Relaxed crystal structures

RbBe2(BO3)F2 (R-3c), relaxed in r2SCAN:
{"group": "R-3c", "cell": {"a": 4.442, "c": 39.475}, "sites": [["Rb", "6b", 0, 0, 0], ["Be", "12c", 0, 0, 0.0976], ["B", "6a", 0, 0, 0.25], ["O", "18e", 0.3087, 0, 0.25], ["F", "12c", 0, 0, 0.1363]]}

Be2(BO3)F·H2O (P1), relaxed in r2SCAN:
{"group": "P1", "cell": {"a": 4.436, "b": 4.441, "c": 5.746, "alpha": 89.37, "beta": 103.42, "gamma": 120.09}, "sites": [["B", "1a", 0, 0, 0], ["O", "1a", 0.3126, 0.0027, 0.0085], ["O", "1a", 0.0011, 0.3089, 0.0012], ["O", "1a", 0.6862, 0.6898, -0.0106], ["Be", "1a", 0.3713, 0.684, 0.0919], ["Be", "1a", 0.6278, 0.3127, 0.9033], ["O", "1a", 0.5075, 0.7497, 0.3881], ["F", "1a", 0.5084, 0.2462, 0.6238], ["H", "1a", 0.5024, 0.5641, 0.4851], ["H", "1a", 0.4996, 0.9284, 0.4821]]}

Be3(BO3)F3 (Cmc21), relaxed in r2SCAN:
{"group": "Cmc2_1", "cell": {"a": 7.732, "b": 15.018, "c": 4.459}, "sites": [["B", "4a", 0, 0.2506, 0.005], ["O", "4a", 0, 0.2488, 0.3123], ["O", "8b", 0.1536, 0.2506, 0.8502], ["Be", "8b", 0.1691, 0.2184, 0.5033], ["F", "8b", 0.1615, 0.1123, 0.5104], ["Be", "4a", 0, 0.056, 0.5887], ["F", "4a", 0, 0.0352, -0.071]]}

B3O4F (Fdd2), relaxed in r2SCAN:
{"group": "Fdd2", "cell": {"a": 24.225, "b": 5.132, "c": 7.051}, "sites": [["B", "8a", 0, 0, 0.8874], ["F", "8a", 0, 0, 0.6986], ["O", "16b", 0.0481, -0.0044, -0.0141], ["B", "16b", 0.0995, 0.9052, 0.9446], ["O", "16b", 0.1059, 0.7317, 0.7989]]}
